Relaxed structures from a DFT study of Al at the coincidence interface of Cu(111) with Ta-terminated rock-salt TaN(111)

They can include metastable forms and reference structures, such as a clean host or a free molecule. Learned potentials proposed many of the starting structures, and made any amorphous part.

A periodic cell (AlCu90N27Ta36), relaxed in r2SCAN with the first 31 atoms held:
154
Lattice="8.849 2.1896 0 -6.3207 6.5687 0 -0.1344 -0.0832 24.7872" pbc="T T T"
N 7.215 2.768 20.003
N 2.068 4.055 20.027
N 5.17 4.877 20.002
N -0.067 6.263 20.035
N 3.069 7.155 19.972
N 1.239 1.227 20.11
N 4.241 1.917 20.127
N -2.952 5.534 20.111
N -0.879 3.367 20.163
Ta 1.726 5.855 21.244
Ta 2.958 0.715 21.276
Ta 5.993 1.456 21.348
Ta 3.802 3.659 21.331
Ta 0.859 2.966 21.392
Ta -4.254 4.325 21.374
Ta -1.238 5.134 21.383
Ta -6.3 6.526 21.372
Ta -2.135 2.138 21.494
Cu 2.815 2.217 23.488
Cu 1.881 4.418 23.471
Cu -4.516 6.466 23.514
Cu 0.386 6.465 23.469
Cu 2.893 6.743 23.49
Cu -1.986 6.762 23.5
Cu 0.352 1.827 23.629
Cu 7.64 2.165 23.6
Cu 5.226 2.514 23.591
Cu -0.539 4.129 23.614
Cu -2.955 4.54 23.603
Cu 4.375 4.782 23.573
Cu -2.065 2.259 23.967
Cu 3.164 3.783 0.805
Cu -0.682 5.911 0.815
Cu 1.848 5.953 0.796
Cu 3.072 8.18 0.817
Cu 1.874 1.545 0.887
Cu 4.345 1.583 0.878
Cu 0.672 3.694 0.903
Cu -3.182 5.991 0.888
Cu 4.399 6.058 0.877
Cu 0.485 8.111 0.89
Cu -0.677 1.528 1.033
Cu -1.901 3.807 1.036
Cu 5.6 3.789 1.015
Cu -4.48 5.246 2.946
Cu 0.588 5.218 2.905
Cu 3.111 5.223 2.893
Cu 1.844 7.407 2.896
Cu 0.611 0.833 2.988
Cu 3.117 0.842 2.989
Cu -0.653 3.033 3.008
Cu 1.88 3.022 2.959
Cu 4.358 3.017 2.981
Cu 6.891 3.01 3.002
Cu -1.945 5.249 2.996
Cu 5.627 5.242 2.999
Cu -0.699 7.389 2.952
Cu -1.947 2.295 5.022
Cu 0.601 2.293 5.04
Cu 5.63 2.275 5.03
Cu 8.176 2.278 5.011
Cu -3.222 4.499 5.033
Cu -0.673 4.497 5.025
Cu 1.85 4.486 4.992
Cu 4.355 4.482 5.01
Cu 0.587 6.663 4.988
Cu 3.102 6.672 4.982
Cu 3.114 2.288 5.071
Cu -4.47 6.674 5.062
Cu -1.947 6.676 5.072
Cu -0.675 1.538 7.046
Cu 5.611 3.741 7.036
Cu 1.844 1.556 7.148
Cu 3.084 3.748 7.111
Cu -1.945 3.768 7.051
Cu 0.599 3.764 7.074
Cu -5.737 5.912 7.099
Cu -3.213 5.936 7.142
Cu 1.845 5.93 7.078
Cu 4.34 5.938 7.056
Cu -0.664 5.951 7.11
Cu 0.589 8.091 7.055
Cu 4.381 1.554 7.154
Cu -0.652 2.993 9.031
Cu 6.856 2.958 9.009
Cu 5.616 5.228 9.016
Cu 0.544 0.74 9.163
Cu 3.117 0.829 9.222
Cu 1.789 3.002 9.248
Cu 4.305 3.068 9.173
Cu -4.451 5.143 9.205
Cu -1.861 5.227 9.166
Cu 0.609 5.201 9.196
Cu 3.083 5.213 9.196
Cu 1.824 7.348 9.182
Cu -0.67 7.424 9.251
Cu -1.972 2.237 10.847
Cu -0.454 4.215 11.241
Cu -2.86 4.495 11.242
Al -4.42 6.538 11.245
Cu 0.43 1.972 11.285
Cu 7.794 2.178 11.252
Cu 5.388 2.527 11.275
Cu 4.465 4.802 11.269
Cu 2.955 2.295 11.352
Cu 1.971 4.476 11.383
Cu 0.488 6.524 11.384
Cu -1.899 6.774 11.368
Cu 3.013 6.763 11.373
Ta -1.935 2.362 13.317
Ta 0.214 0.164 13.48
Ta 6.004 1.516 13.537
Ta 1.019 3.073 13.539
Ta 3.906 3.707 13.525
Ta -4.082 4.557 13.478
Ta -1.138 5.263 13.515
Ta 3.097 0.873 13.585
Ta 1.822 5.954 13.669
N 5.697 3.347 14.646
N 3.65 5.483 14.743
N 1.452 7.803 14.727
N -0.329 1.832 14.765
N -2.396 3.974 14.757
N 0.409 4.633 14.913
N -4.5 6.191 14.851
N -1.612 6.888 14.945
N 2.622 2.501 14.953
Ta 2.258 4.343 15.997
Ta 0.218 6.484 16.007
Ta 4.474 2.172 16.148
Ta 7.238 2.808 16.142
Ta 5.228 4.926 16.14
Ta 3.03 7.122 16.147
Ta 1.241 1.206 16.212
Ta -0.874 3.367 16.205
Ta -2.941 5.555 16.216
N 3.112 0.871 17.189
N 1.02 3.058 17.269
N -1.097 5.265 17.265
N 3.761 3.781 17.447
N 1.724 5.865 17.514
N -0.29 7.971 17.48
N -0.03 -0.037 17.592
N -4.235 4.335 17.586
N -2.112 2.155 17.674
Ta -0.273 1.836 18.711
Ta 2.549 2.356 18.703
Ta 5.404 3.085 18.709
Ta -2.373 4.008 18.707
Ta 0.352 4.537 18.71
Ta -4.471 6.223 18.663
Ta -1.755 6.799 18.708
Ta 3.379 5.324 18.886
Ta 1.253 7.527 18.899

A periodic cell (AlCu90N27Ta36), relaxed in r2SCAN with the first 31 atoms held:
154
Lattice="8.849 2.1896 0 -6.3207 6.5687 0 -0.1344 -0.0832 24.7872" pbc="T T T"
N 7.215 2.768 20.003
N 2.068 4.055 20.027
N 5.17 4.877 20.002
N -0.067 6.263 20.035
N 3.069 7.155 19.972
N 1.239 1.227 20.11
N 4.241 1.917 20.127
N -2.952 5.534 20.111
N -0.879 3.367 20.163
Ta 1.726 5.855 21.244
Ta 2.958 0.715 21.276
Ta 5.993 1.456 21.348
Ta 3.802 3.659 21.331
Ta 0.859 2.966 21.392
Ta -4.254 4.325 21.374
Ta -1.238 5.134 21.383
Ta -6.3 6.526 21.372
Ta -2.135 2.138 21.494
Cu 2.815 2.217 23.488
Cu 1.881 4.418 23.471
Cu -4.516 6.466 23.514
Cu 0.386 6.465 23.469
Cu 2.893 6.743 23.49
Cu -1.986 6.762 23.5
Cu 0.352 1.827 23.629
Cu 7.64 2.165 23.6
Cu 5.226 2.514 23.591
Cu -0.539 4.129 23.614
Cu -2.955 4.54 23.603
Cu 4.375 4.782 23.573
Cu -2.065 2.259 23.967
Cu 3.162 3.79 0.806
Cu -0.683 5.919 0.815
Cu -5.779 5.998 0.817
Cu 1.847 5.96 0.794
Cu 1.874 1.552 0.89
Cu 4.342 1.59 0.88
Cu 0.672 3.7 0.901
Cu -3.183 6 0.889
Cu 4.4 6.068 0.873
Cu 0.481 8.118 0.888
Cu -0.678 1.535 1.034
Cu -1.902 3.815 1.034
Cu 5.598 3.796 1.015
Cu 0.587 5.229 2.899
Cu 3.111 5.24 2.887
Cu -4.482 5.261 2.947
Cu 1.838 7.42 2.892
Cu 0.61 0.844 2.991
Cu 3.114 0.856 3
Cu -0.653 3.046 3.003
Cu 1.879 3.035 2.962
Cu 4.354 3.03 2.984
Cu 6.888 3.02 2.999
Cu -1.948 5.264 2.995
Cu 5.624 5.257 2.995
Cu -0.703 7.402 2.955
Cu -1.95 2.312 5.009
Cu 0.602 2.311 5.036
Cu 5.622 2.292 5.029
Cu 8.172 2.291 5.007
Cu -3.226 4.522 5.029
Cu -0.673 4.516 5.016
Cu 1.857 4.51 4.986
Cu 4.35 4.506 5.006
Cu 0.58 6.674 4.983
Cu 3.092 6.697 4.978
Cu 3.11 2.308 5.087
Cu -4.473 6.693 5.081
Cu -1.953 6.694 5.087
Cu -0.676 1.556 7.025
Cu -1.946 3.792 7.027
Cu 0.614 3.794 7.045
Cu 5.603 3.771 7.021
Cu 4.324 5.982 7.038
Cu 0.578 8.101 7.036
Cu 3.09 3.78 7.125
Cu -5.747 5.942 7.12
Cu -0.672 5.967 7.122
Cu 1.84 5.959 7.082
Cu 1.84 1.582 7.175
Cu 4.374 1.579 7.179
Cu -3.221 5.959 7.173
Cu -0.623 3.032 8.979
Cu 6.847 2.969 8.971
Cu 5.585 5.294 8.98
Cu 0.538 0.761 9.197
Cu 4.306 3.108 9.198
Cu -1.865 5.247 9.187
Cu 0.612 5.228 9.199
Cu 3.083 5.26 9.204
Cu 1.816 7.383 9.196
Cu 3.102 0.849 9.268
Cu 1.795 3.032 9.257
Cu -4.464 5.199 9.255
Cu -0.677 7.449 9.265
Al -1.971 2.293 10.75
Cu 0.432 1.944 11.308
Cu 7.733 2.199 11.266
Cu 5.348 2.585 11.322
Cu -0.409 4.212 11.257
Cu -2.832 4.564 11.292
Cu 4.468 4.883 11.297
Cu 2.927 2.309 11.362
Cu 2.002 4.51 11.386
Cu 0.487 6.53 11.395
Cu -4.404 6.552 11.356
Cu -1.886 6.811 11.369
Cu 2.994 6.832 11.391
Ta -1.947 2.347 13.315
Ta 0.207 0.16 13.474
Ta 1.021 3.071 13.543
Ta 3.903 3.698 13.536
Ta -4.098 4.539 13.506
Ta -1.145 5.264 13.522
Ta 3.101 0.872 13.554
Ta 5.998 1.514 13.56
Ta 1.814 5.944 13.669
N 5.689 3.343 14.67
N 1.457 7.799 14.725
N -0.332 1.829 14.759
N -2.396 3.967 14.756
N 3.637 5.473 14.768
N -4.492 6.206 14.812
N 2.626 2.488 14.946
N 0.395 4.627 14.909
N -1.624 6.886 14.944
Ta 2.241 4.327 15.98
Ta 0.211 6.478 15.994
Ta 7.246 2.806 16.148
Ta 3.059 7.159 16.14
Ta 1.241 1.196 16.195
Ta 4.47 2.165 16.166
Ta -0.876 3.364 16.205
Ta 5.237 4.928 16.153
Ta -2.952 5.556 16.2
N 3.105 0.866 17.187
N 1.021 3.05 17.266
N -1.105 5.269 17.258
N 3.754 3.791 17.437
N 1.738 5.874 17.491
N -0.281 7.964 17.477
N -0.028 -0.033 17.603
N -4.236 4.333 17.591
N -2.109 2.152 17.68
Ta -0.27 1.84 18.714
Ta 2.552 2.36 18.701
Ta 5.398 3.083 18.701
Ta -2.369 4.01 18.709
Ta 0.351 4.539 18.701
Ta -4.469 6.221 18.665
Ta -1.754 6.8 18.706
Ta 3.378 5.32 18.887
Ta 1.251 7.528 18.905

A periodic cell (AlCu90N27Ta36), relaxed in r2SCAN with the first 31 atoms held:
154
Lattice="8.849 2.1896 0 -6.3207 6.5687 0 -0.1344 -0.0832 24.7872" pbc="T T T"
N 7.215 2.768 20.003
N 2.068 4.055 20.027
N 5.17 4.877 20.002
N -0.067 6.263 20.035
N 3.069 7.155 19.972
N 1.239 1.227 20.11
N 4.241 1.917 20.127
N -2.952 5.534 20.111
N -0.879 3.367 20.163
Ta 1.726 5.855 21.244
Ta 2.958 0.715 21.276
Ta 5.993 1.456 21.348
Ta 3.802 3.659 21.331
Ta 0.859 2.966 21.392
Ta -4.254 4.325 21.374
Ta -1.238 5.134 21.383
Ta -6.3 6.526 21.372
Ta -2.135 2.138 21.494
Cu 2.815 2.217 23.488
Cu 1.881 4.418 23.471
Cu -4.516 6.466 23.514
Cu 0.386 6.465 23.469
Cu 2.893 6.743 23.49
Cu -1.986 6.762 23.5
Cu 0.352 1.827 23.629
Cu 7.64 2.165 23.6
Cu 5.226 2.514 23.591
Cu -0.539 4.129 23.614
Cu -2.955 4.54 23.603
Cu 4.375 4.782 23.573
Cu -2.065 2.259 23.967
Cu 3.162 3.789 0.808
Cu -0.683 5.917 0.817
Cu 1.847 5.958 0.798
Cu 3.07 8.186 0.819
Cu 1.872 1.552 0.889
Cu 4.343 1.589 0.88
Cu 0.669 3.701 0.906
Cu -3.184 5.996 0.889
Cu 4.398 6.063 0.879
Cu 0.484 8.116 0.893
Cu -0.679 1.534 1.036
Cu -1.903 3.812 1.036
Cu 5.599 3.795 1.017
Cu 0.585 5.229 2.908
Cu 3.109 5.233 2.897
Cu 1.843 7.417 2.902
Cu 0.609 0.843 2.993
Cu 3.114 0.852 2.991
Cu -0.655 3.042 3.01
Cu 1.878 3.033 2.963
Cu 4.356 3.027 2.987
Cu 6.889 3.018 3.006
Cu -4.483 5.256 2.951
Cu -1.949 5.258 2.998
Cu 5.624 5.252 3.003
Cu -0.702 7.398 2.957
Cu -1.949 2.307 5.026
Cu 0.598 2.31 5.045
Cu 5.628 2.289 5.039
Cu 8.175 2.291 5.017
Cu -3.226 4.511 5.039
Cu -0.678 4.512 5.027
Cu 1.847 4.503 4.998
Cu 4.353 4.496 5.017
Cu 0.583 6.678 4.995
Cu 3.1 6.685 4.992
Cu 3.111 2.301 5.076
Cu -4.472 6.689 5.072
Cu -1.953 6.689 5.077
Cu -0.675 1.555 7.05
Cu 5.608 3.764 7.045
Cu -1.947 3.783 7.053
Cu 0.596 3.786 7.075
Cu 3.08 3.774 7.116
Cu -5.741 5.928 7.112
Cu -0.665 5.97 7.113
Cu 1.842 5.953 7.089
Cu 4.337 5.96 7.071
Cu 0.587 8.113 7.066
Cu 1.837 1.578 7.162
Cu 4.377 1.575 7.164
Cu -3.219 5.948 7.159
Cu -0.646 3.011 9.026
Cu 6.85 2.994 9.015
Cu 5.615 5.269 9.029
Cu 0.534 0.742 9.188
Cu 4.301 3.113 9.185
Cu -1.848 5.242 9.177
Cu 0.613 5.226 9.204
Cu 3.084 5.252 9.209
Cu 1.822 7.376 9.199
Al 3.103 0.844 9.288
Cu 1.78 3.035 9.265
Cu -4.457 5.172 9.263
Cu -0.659 7.456 9.269
Cu -1.963 2.283 10.848
Cu 0.434 1.932 11.294
Cu 7.733 2.195 11.255
Cu 5.351 2.594 11.305
Cu -0.406 4.2 11.251
Cu -2.814 4.553 11.276
Cu 4.477 4.882 11.287
Cu 2.921 2.31 11.382
Cu 2.01 4.513 11.392
Cu -4.394 6.533 11.373
Cu 0.491 6.518 11.398
Cu -1.875 6.819 11.387
Cu 2.988 6.828 11.393
Ta -1.945 2.355 13.317
Ta 0.205 0.163 13.464
Ta 5.997 1.516 13.537
Ta 1.022 3.071 13.527
Ta 3.908 3.708 13.53
Ta -4.09 4.547 13.482
Ta -1.14 5.26 13.517
Ta 3.101 0.871 13.573
Ta 1.818 5.949 13.683
N 5.695 3.341 14.657
N 1.45 7.804 14.718
N -0.333 1.832 14.751
N -2.4 3.968 14.753
N 3.647 5.481 14.76
N -4.498 6.199 14.813
N 2.622 2.493 14.945
N 0.4 4.625 14.91
N -1.617 6.887 14.944
Ta 2.248 4.329 15.982
Ta 0.214 6.481 15.997
Ta 7.248 2.804 16.143
Ta 5.233 4.924 16.147
Ta 3.053 7.154 16.14
Ta 1.236 1.197 16.191
Ta 4.471 2.17 16.159
Ta -0.877 3.363 16.201
Ta -2.949 5.557 16.198
N 3.104 0.868 17.184
N 1.019 3.05 17.264
N -1.104 5.266 17.259
N 3.754 3.787 17.441
N 1.735 5.872 17.495
N -0.284 7.967 17.477
N -0.028 -0.032 17.604
N -4.233 4.333 17.588
N -2.109 2.153 17.676
Ta -0.272 1.841 18.713
Ta 2.55 2.357 18.701
Ta 5.399 3.086 18.703
Ta -2.368 4.009 18.708
Ta 0.352 4.539 18.702
Ta -4.468 6.221 18.665
Ta -1.756 6.8 18.704
Ta 3.377 5.322 18.885
Ta 1.252 7.528 18.903

A periodic cell (AlCu90N27Ta36), relaxed in r2SCAN with the first 31 atoms held:
154
Lattice="8.849 2.1896 0 -6.3207 6.5687 0 -0.1344 -0.0832 24.7872" pbc="T T T"
N 7.215 2.768 20.003
N 2.068 4.055 20.027
N 5.17 4.877 20.002
N -0.067 6.263 20.035
N 3.069 7.155 19.972
N 1.239 1.227 20.11
N 4.241 1.917 20.127
N -2.952 5.534 20.111
N -0.879 3.367 20.163
Ta 1.726 5.855 21.244
Ta 2.958 0.715 21.276
Ta 5.993 1.456 21.348
Ta 3.802 3.659 21.331
Ta 0.859 2.966 21.392
Ta -4.254 4.325 21.374
Ta -1.238 5.134 21.383
Ta -6.3 6.526 21.372
Ta -2.135 2.138 21.494
Cu 2.815 2.217 23.488
Cu 1.881 4.418 23.471
Cu -4.516 6.466 23.514
Cu 0.386 6.465 23.469
Cu 2.893 6.743 23.49
Cu -1.986 6.762 23.5
Cu 0.352 1.827 23.629
Cu 7.64 2.165 23.6
Cu 5.226 2.514 23.591
Cu -0.539 4.129 23.614
Cu -2.955 4.54 23.603
Cu 4.375 4.782 23.573
Cu -2.065 2.259 23.967
Cu 3.165 3.793 0.809
Cu -0.68 5.921 0.817
Cu -5.776 6 0.819
Cu 1.85 5.962 0.797
Cu 1.875 1.556 0.888
Cu 4.346 1.593 0.88
Cu 0.672 3.705 0.905
Cu -3.181 6.002 0.889
Cu 4.402 6.068 0.879
Cu 0.487 8.121 0.893
Cu -0.676 1.539 1.036
Cu -1.9 3.816 1.037
Cu 5.601 3.799 1.018
Cu 0.589 5.235 2.907
Cu 3.114 5.242 2.896
Cu 1.847 7.423 2.9
Cu 0.615 0.85 2.992
Cu 3.119 0.861 2.994
Cu -0.65 3.049 3.01
Cu 1.883 3.041 2.961
Cu 4.361 3.036 2.988
Cu 6.895 3.025 3.007
Cu -4.476 5.264 2.952
Cu -1.945 5.266 2.999
Cu 5.629 5.259 3.005
Cu -0.698 7.407 2.955
Cu -1.942 2.316 5.027
Cu 0.608 2.319 5.044
Cu 5.633 2.301 5.037
Cu 8.184 2.301 5.014
Cu -3.217 4.522 5.045
Cu -0.671 4.519 5.026
Cu 1.853 4.514 4.995
Cu 4.356 4.511 5.019
Cu 0.588 6.689 4.992
Cu 3.108 6.698 4.99
Cu 3.115 2.317 5.077
Cu -4.462 6.7 5.076
Cu -1.946 6.701 5.078
Cu -0.659 1.57 7.045
Cu 5.611 3.786 7.044
Cu -1.936 3.794 7.06
Cu 0.607 3.799 7.073
Cu 3.087 3.788 7.122
Cu -5.725 5.946 7.113
Cu -0.66 5.978 7.112
Cu 1.853 5.967 7.081
Cu 4.345 5.979 7.074
Cu 0.597 8.132 7.058
Cu 1.853 1.591 7.167
Cu 4.375 1.593 7.158
Cu -3.209 5.966 7.168
Cu -0.629 3.032 9.029
Cu 6.874 3.033 9.005
Cu 5.619 5.291 9.036
Cu 0.565 0.767 9.18
Cu 4.305 3.122 9.192
Cu 0.632 5.233 9.21
Cu -1.85 5.256 9.188
Cu 3.097 5.266 9.211
Cu 1.849 7.4 9.194
Cu 3.105 0.854 9.269
Cu 1.8 3.035 9.257
Cu -4.443 5.198 9.26
Al -0.658 7.484 9.282
Cu -1.957 2.303 10.85
Cu 0.436 1.937 11.287
Cu 7.729 2.203 11.253
Cu 5.351 2.608 11.325
Cu -0.408 4.203 11.262
Cu -2.825 4.562 11.283
Cu 4.48 4.885 11.292
Cu 2.923 2.305 11.366
Cu 2.012 4.51 11.39
Cu -4.397 6.544 11.355
Cu 0.49 6.516 11.411
Cu -1.888 6.814 11.379
Cu 2.99 6.83 11.395
Ta -1.957 2.345 13.318
Ta 0.201 0.16 13.455
Ta 1.016 3.067 13.526
Ta 3.901 3.702 13.526
Ta -4.099 4.54 13.49
Ta -1.146 5.261 13.519
Ta 3.094 0.871 13.562
Ta 5.991 1.512 13.552
Ta 1.813 5.943 13.687
N -0.337 1.827 14.745
N 5.685 3.339 14.664
N -2.401 3.964 14.748
N 1.451 7.801 14.717
N 3.642 5.471 14.766
N -4.503 6.201 14.807
N 2.619 2.494 14.944
N 0.393 4.622 14.905
N -1.625 6.885 14.943
Ta 2.236 4.33 15.981
Ta 0.21 6.478 16
Ta 7.248 2.802 16.144
Ta 5.236 4.928 16.149
Ta 3.055 7.157 16.14
Ta 1.233 1.198 16.185
Ta 4.467 2.163 16.163
Ta -0.88 3.36 16.197
Ta -2.953 5.553 16.192
N 3.098 0.863 17.182
N 1.017 3.049 17.264
N -1.108 5.265 17.257
N 3.752 3.79 17.434
N 1.735 5.873 17.495
N -0.284 7.965 17.478
N -0.027 -0.033 17.604
N -4.234 4.334 17.59
N -2.108 2.151 17.678
Ta -0.271 1.841 18.713
Ta 2.551 2.358 18.699
Ta 5.397 3.085 18.699
Ta -2.369 4.009 18.709
Ta 0.35 4.537 18.701
Ta -4.467 6.222 18.666
Ta -1.757 6.801 18.703
Ta 3.378 5.321 18.885
Ta 1.251 7.528 18.905

A periodic cell (AlCu90N27Ta36), relaxed in r2SCAN with the first 31 atoms held:
154
Lattice="8.849 2.1896 0 -6.3207 6.5687 0 -0.1344 -0.0832 24.7872" pbc="T T T"
N 7.215 2.768 20.003
N 2.068 4.055 20.027
N 5.17 4.877 20.002
N -0.067 6.263 20.035
N 3.069 7.155 19.972
N 1.239 1.227 20.11
N 4.241 1.917 20.127
N -2.952 5.534 20.111
N -0.879 3.367 20.163
Ta 1.726 5.855 21.244
Ta 2.958 0.715 21.276
Ta 5.993 1.456 21.348
Ta 3.802 3.659 21.331
Ta 0.859 2.966 21.392
Ta -4.254 4.325 21.374
Ta -1.238 5.134 21.383
Ta -6.3 6.526 21.372
Ta -2.135 2.138 21.494
Cu 2.815 2.217 23.488
Cu 1.881 4.418 23.471
Cu -4.516 6.466 23.514
Cu 0.386 6.465 23.469
Cu 2.893 6.743 23.49
Cu -1.986 6.762 23.5
Cu 0.352 1.827 23.629
Cu 7.64 2.165 23.6
Cu 5.226 2.514 23.591
Cu -0.539 4.129 23.614
Cu -2.955 4.54 23.603
Cu 4.375 4.782 23.573
Cu -2.065 2.259 23.967
Cu 3.157 3.79 0.809
Cu -0.688 5.918 0.817
Cu 1.842 5.959 0.797
Cu 3.065 8.186 0.819
Cu 1.867 1.551 0.89
Cu 4.337 1.589 0.88
Cu 0.664 3.701 0.906
Cu -3.189 5.997 0.889
Cu 4.393 6.064 0.877
Cu 0.478 8.117 0.892
Cu -0.684 1.535 1.037
Cu -1.908 3.813 1.037
Cu 5.594 3.796 1.017
Cu 0.577 5.23 2.907
Cu 3.101 5.234 2.895
Cu -4.492 5.257 2.947
Cu 1.832 7.417 2.901
Cu 0.598 0.843 2.995
Cu 3.103 0.853 2.995
Cu -0.665 3.045 3.011
Cu 1.869 3.033 2.961
Cu 4.347 3.028 2.987
Cu 6.88 3.019 3.008
Cu -1.959 5.261 2.997
Cu 5.615 5.254 3.003
Cu -0.712 7.402 2.959
Cu -1.961 2.309 5.027
Cu 0.585 2.308 5.043
Cu 5.614 2.293 5.044
Cu 8.16 2.288 5.02
Cu -3.24 4.516 5.038
Cu -0.691 4.516 5.024
Cu 1.835 4.502 4.994
Cu 4.343 4.499 5.017
Cu 0.568 6.679 4.994
Cu 3.087 6.685 4.988
Cu 3.097 2.303 5.077
Cu -4.488 6.686 5.072
Cu -1.969 6.693 5.081
Cu -0.697 1.549 7.047
Cu -1.97 3.791 7.047
Cu 0.575 3.788 7.067
Cu 3.069 3.775 7.114
Cu 5.593 3.77 7.053
Cu -5.756 5.928 7.117
Cu -0.69 5.976 7.113
Cu 1.824 5.958 7.08
Cu 4.32 5.965 7.068
Cu 0.567 8.111 7.07
Cu 1.822 1.568 7.157
Cu 4.357 1.577 7.172
Cu -3.239 5.958 7.165
Cu -0.693 3.016 9.014
Cu 6.829 2.989 9.022
Cu 5.587 5.276 9.033
Cu 0.523 0.744 9.192
Cu 4.287 3.106 9.196
Cu 0.578 5.242 9.197
Cu -1.886 5.258 9.171
Cu 3.066 5.266 9.214
Cu 1.802 7.383 9.201
Cu 3.093 0.843 9.269
Al 1.754 3.025 9.278
Cu -4.47 5.191 9.255
Cu -0.691 7.458 9.266
Cu -1.982 2.282 10.849
Cu -0.414 4.199 11.247
Cu 0.424 1.932 11.31
Cu 7.732 2.202 11.262
Cu 5.352 2.582 11.307
Cu -2.826 4.554 11.269
Cu 4.473 4.879 11.299
Cu 2.933 2.305 11.374
Cu 2.01 4.516 11.403
Cu -4.394 6.543 11.358
Cu 0.49 6.524 11.399
Cu -1.883 6.812 11.367
Cu 2.991 6.834 11.393
Ta -1.932 2.353 13.316
Ta 0.212 0.158 13.464
Ta 6.004 1.516 13.543
Ta 1.028 3.069 13.538
Ta 3.909 3.703 13.534
Ta -4.086 4.545 13.484
Ta -1.135 5.261 13.51
Ta 3.107 0.868 13.562
Ta 1.82 5.948 13.686
N 5.699 3.344 14.653
N -2.393 3.967 14.749
N 1.456 7.806 14.724
N -0.327 1.827 14.752
N 3.65 5.48 14.757
N -4.493 6.199 14.813
N 2.626 2.488 14.946
N 0.404 4.625 14.909
N -1.615 6.884 14.943
Ta 2.254 4.328 15.986
Ta 0.217 6.477 15.995
Ta 7.249 2.808 16.142
Ta 5.235 4.926 16.145
Ta 3.058 7.151 16.141
Ta 1.243 1.198 16.192
Ta 4.473 2.169 16.156
Ta -0.875 3.362 16.2
Ta -2.947 5.554 16.195
N 3.109 0.865 17.184
N 1.021 3.051 17.263
N -1.102 5.266 17.258
N 3.758 3.786 17.444
N 1.737 5.872 17.495
N -0.282 7.967 17.472
N -0.027 -0.033 17.601
N -4.231 4.332 17.59
N -2.109 2.154 17.677
Ta -0.27 1.84 18.713
Ta 2.55 2.356 18.701
Ta 5.403 3.083 18.703
Ta -2.367 4.01 18.708
Ta 0.353 4.537 18.703
Ta -4.467 6.222 18.664
Ta -1.753 6.8 18.705
Ta 3.378 5.323 18.887
Ta 1.25 7.529 18.902
